Relaxed structures from a DFT study of these cases:
- the reaction Li* + F* → Li vacancy + LiF(g) at a top Li atom (originally bonded to 5 F) on LiF(100)
- the reaction Li* + F* + 2 PMe3(g) → Li vacancy + LiF(PMe3)2(g) at a top Li atom (originally bonded to 5 F) on LiF(100)
- the etch reaction LiF(s) + 2 PMe3(g) → LiF(PMe3)2(g) of bulk LiF (Fm-3m)
- a top Li atom (originally bonded to 5 F) carrying 1 PMe3 on LiF(100)

They can include metastable forms and reference structures, such as a clean host or a free molecule. Learned potentials proposed many of the starting structures, and made any amorphous part.

A molecule (C6FH18LiP2), relaxed in r2SCAN+rVV10:
28
C6FH18LiP2
Li -0.376 -0.022 0.303
F 0.909 0.24 -0.713
P -1.928 0.129 -1.662
C -3.682 0.058 -2.202
C -1.141 -1.072 -2.795
C -1.374 1.706 -2.405
H -4.112 -0.909 -1.937
H -3.774 0.201 -3.282
H -4.257 0.832 -1.695
H -1.469 -2.085 -2.559
H -1.379 -0.854 -3.839
H -0.065 -1 -2.633
H -1.86 2.548 -1.911
H -0.298 1.771 -2.242
H -1.596 1.745 -3.474
P 1.226 -0.251 2.22
C 1.376 -0.557 4.024
C 2.39 -1.483 1.535
C 2.204 1.282 2.021
H 2.42 -0.543 4.347
H 0.944 -1.527 4.272
H 0.827 0.206 4.577
H 3.375 -1.407 2.002
H 2.465 -1.287 0.465
H 2.004 -2.492 1.684
H 2.279 1.473 0.95
H 1.692 2.121 2.495
H 3.201 1.181 2.456

A molecule (C6FH18LiP2), relaxed in r2SCAN+rVV10:
28
C6FH18LiP2
Li -0.554 -0.386 1.777
F 0.205 0.259 3.076
P 0.159 1.751 0.546
C 0.157 2.706 -1.028
C -0.365 3.028 1.745
C 1.951 1.664 0.907
H -0.867 2.961 -1.306
H 0.582 2.103 -1.832
H 0.736 3.628 -0.94
H 0.249 3.929 1.665
H -0.261 2.584 2.736
H -1.41 3.295 1.58
H 2.414 2.654 0.875
H 2.454 1.016 0.187
H 2.046 1.233 1.904
P -0.674 -2.082 -0.149
C -0.915 -3.898 -0.139
C 0.958 -1.944 -0.97
C -1.788 -1.577 -1.512
H -0.206 -4.357 0.551
H -0.772 -4.327 -1.134
H -1.921 -4.134 0.208
H 1.74 -2.307 -0.303
H 0.988 -2.514 -1.902
H 1.16 -0.894 -1.186
H -2.827 -1.741 -1.222
H -1.655 -0.512 -1.705
H -1.582 -2.137 -2.427
